Relaxed surfaces of Mg2GeCu3 (P63/mmc)

Miller indices refer to the conventional cell with roughly a = 5.0 Å, c = 8.0 Å. A slab's termination, or an adsorbate's site, needn't be the most stable one. Unless it was free, the lattice is the bulk crystal's, which may come from another functional.

A (10-12) slab (18 Cu, 6 Ge and 12 Mg atoms), relaxed in RPBE:
36
Lattice="5.1247 0 0 0 12.0653 0 0 0 23.0919" pbc="T T F"
Mg 0 3.082 7.438
Cu 1.271 0.451 7.849
Cu 3.854 0.451 7.849
Mg 2.562 9.951 8.01
Ge 2.562 2.465 8.3
Cu 0 5.944 8.259
Ge 0 8.31 8.302
Cu 0 10.721 8.946
Mg 2.562 6.879 9.135
Cu 1.257 4.248 9.55
Cu 3.868 4.248 9.55
Mg 0 1.552 10.024
Mg 2.562 11.876 10.26
Cu 1.289 9.071 10.517
Cu 3.835 9.071 10.517
Mg 0 6.495 10.922
Cu 2.562 2.504 10.982
Ge 2.562 5.038 11.546
Ge 0 11.07 11.546
Cu 2.562 7.572 12.11
Mg 0 3.581 12.169
Cu 1.289 1.004 12.575
Cu 3.835 1.004 12.575
Mg 2.562 10.264 12.832
Mg 0 8.523 13.068
Cu 1.257 5.828 13.542
Cu 3.868 5.828 13.542
Mg 2.562 3.196 13.957
Cu 0 11.419 14.146
Ge 0 1.766 14.79
Cu 0 4.132 14.833
Ge 2.562 7.61 14.792
Mg 2.562 0.125 15.082
Cu 1.271 9.624 15.242
Cu 3.854 9.624 15.242
Mg 0 6.994 15.654

A (10-12) slab with Cl added as an adsorbate (1 Cl, 18 Cu, 6 Ge and 12 Mg atoms), relaxed in RPBE with the first 21 atoms held:
37
Lattice="5.1247 0 0 0 12.0653 0 0 0 23.0919" pbc="T T F"
Mg 0 3.082 6.188
Cu 1.271 0.451 6.599
Cu 3.854 0.451 6.599
Mg 2.562 9.951 6.76
Ge 2.562 2.465 7.05
Cu 0 5.944 7.009
Ge 0 8.31 7.052
Cu 0 10.721 7.696
Mg 2.562 6.879 7.885
Cu 1.257 4.248 8.3
Cu 3.868 4.248 8.3
Mg 0 1.552 8.774
Mg 2.562 11.876 9.01
Cu 1.289 9.071 9.267
Cu 3.835 9.071 9.267
Cu 2.562 2.504 9.732
Mg 0 6.495 9.672
Ge 2.562 5.038 10.296
Ge 0 11.07 10.296
Mg 0 3.581 10.919
Cu 2.562 7.572 10.86
Cu 1.288 1.003 11.319
Cu 3.837 1.003 11.319
Mg 2.562 10.236 11.59
Mg 0 8.477 11.87
Cu 1.243 5.816 12.282
Cu 3.882 5.816 12.282
Mg 2.562 3.213 12.717
Cu 0 11.417 12.897
Ge 0 1.779 13.478
Ge 2.562 7.626 13.476
Mg 2.562 0.139 13.844
Cu 0 4.161 13.775
Cu 1.27 9.628 14.007
Cu 3.855 9.628 14.007
Mg 0 6.951 14.577
Cl 0 5.111 16.02

A (10-12) slab with Cl added as an adsorbate (1 Cl, 18 Cu, 6 Ge and 12 Mg atoms), relaxed in RPBE with the first 21 atoms held:
37
Lattice="5.1247 0 0 0 12.0653 0 0 0 23.0919" pbc="T T F"
Mg 0 3.082 6.188
Cu 1.271 0.451 6.599
Cu 3.854 0.451 6.599
Mg 2.562 9.951 6.76
Ge 2.562 2.465 7.05
Cu 0 5.944 7.009
Ge 0 8.31 7.052
Cu 0 10.721 7.696
Mg 2.562 6.879 7.885
Cu 1.257 4.248 8.3
Cu 3.868 4.248 8.3
Mg 0 1.552 8.774
Mg 2.562 11.876 9.01
Cu 1.289 9.071 9.267
Cu 3.835 9.071 9.267
Cu 2.562 2.504 9.732
Mg 0 6.495 9.672
Ge 2.562 5.038 10.296
Ge 0 11.07 10.296
Mg 0 3.581 10.919
Cu 2.562 7.572 10.86
Cu 1.295 1.007 11.343
Cu 3.83 1.007 11.343
Mg 2.562 10.278 11.636
Mg 0 8.558 11.873
Cu 1.253 5.83 12.287
Cu 3.872 5.83 12.287
Mg 2.562 3.202 12.707
Cu 0 11.37 12.834
Ge 0 1.74 13.537
Ge 2.562 7.632 13.491
Cu 0 4.118 13.58
Mg 2.562 0.229 13.957
Cu 1.25 9.608 14.106
Cu 3.875 9.609 14.106
Mg 0 6.94 14.428
Cl 2.563 10.916 15.927

A (10-12) slab with OH added as an adsorbate (18 Cu, 6 Ge, 1 H, 12 Mg and 1 O atoms), relaxed in RPBE with the first 21 atoms held:
38
Lattice="5.1247 0 0 0 12.0653 0 0 0 23.0919" pbc="T T F"
Mg 0 3.082 6.188
Cu 1.271 0.451 6.599
Cu 3.854 0.451 6.599
Mg 2.562 9.951 6.76
Ge 2.562 2.465 7.05
Cu 0 5.944 7.009
Ge 0 8.31 7.052
Cu 0 10.721 7.696
Mg 2.562 6.879 7.885
Cu 1.257 4.248 8.3
Cu 3.868 4.248 8.3
Mg 0 1.552 8.774
Mg 2.562 11.876 9.01
Cu 1.289 9.071 9.267
Cu 3.835 9.071 9.267
Cu 2.562 2.504 9.732
Mg 0 6.495 9.672
Ge 2.562 5.038 10.296
Ge 0 11.07 10.296
Mg 0 3.581 10.919
Cu 2.562 7.572 10.86
Cu 1.284 1.004 11.321
Cu 3.836 1.004 11.321
Mg 2.562 10.236 11.588
Mg 5.124 8.475 11.872
Cu 1.246 5.815 12.275
Cu 3.887 5.816 12.27
Mg 2.561 3.214 12.707
Cu 5.118 11.421 12.902
Ge 5.119 1.798 13.479
Ge 2.557 7.621 13.483
Mg 2.556 0.142 13.829
Cu 0.003 4.166 13.814
Cu 1.267 9.633 14.008
Cu 3.85 9.63 14.01
Mg 5.121 6.944 14.578
O 0.042 5.281 15.559
H 4.587 4.93 16.248

A (10-12) slab with OH added as an adsorbate (18 Cu, 6 Ge, 1 H, 12 Mg and 1 O atoms), relaxed in RPBE with the first 21 atoms held:
38
Lattice="5.1247 0 0 0 12.0653 0 0 0 23.0919" pbc="T T F"
Mg 0 3.082 6.188
Cu 1.271 0.451 6.599
Cu 3.854 0.451 6.599
Mg 2.562 9.951 6.76
Ge 2.562 2.465 7.05
Cu 0 5.944 7.009
Ge 0 8.31 7.052
Cu 0 10.721 7.696
Mg 2.562 6.879 7.885
Cu 1.257 4.248 8.3
Cu 3.868 4.248 8.3
Mg 0 1.552 8.774
Mg 2.562 11.876 9.01
Cu 1.289 9.071 9.267
Cu 3.835 9.071 9.267
Cu 2.562 2.504 9.732
Mg 0 6.495 9.672
Ge 2.562 5.038 10.296
Ge 0 11.07 10.296
Mg 0 3.581 10.919
Cu 2.562 7.572 10.86
Cu 1.31 0.985 11.298
Cu 3.8 0.974 11.298
Mg 2.564 10.332 11.648
Mg 0.005 8.54 11.821
Cu 1.271 5.815 12.295
Cu 3.862 5.817 12.29
Cu 0.016 11.428 12.916
Ge 5.118 1.805 13.262
Mg 2.566 3.125 13.38
Ge 2.57 7.635 13.535
Cu 0.001 4.16 13.578
Cu 1.276 9.637 14.027
Cu 3.874 9.633 14.025
Mg 2.614 0.14 14.1
Mg 0.008 6.962 14.41
O 2.543 1.889 15.047
H 1.778 2.04 15.626
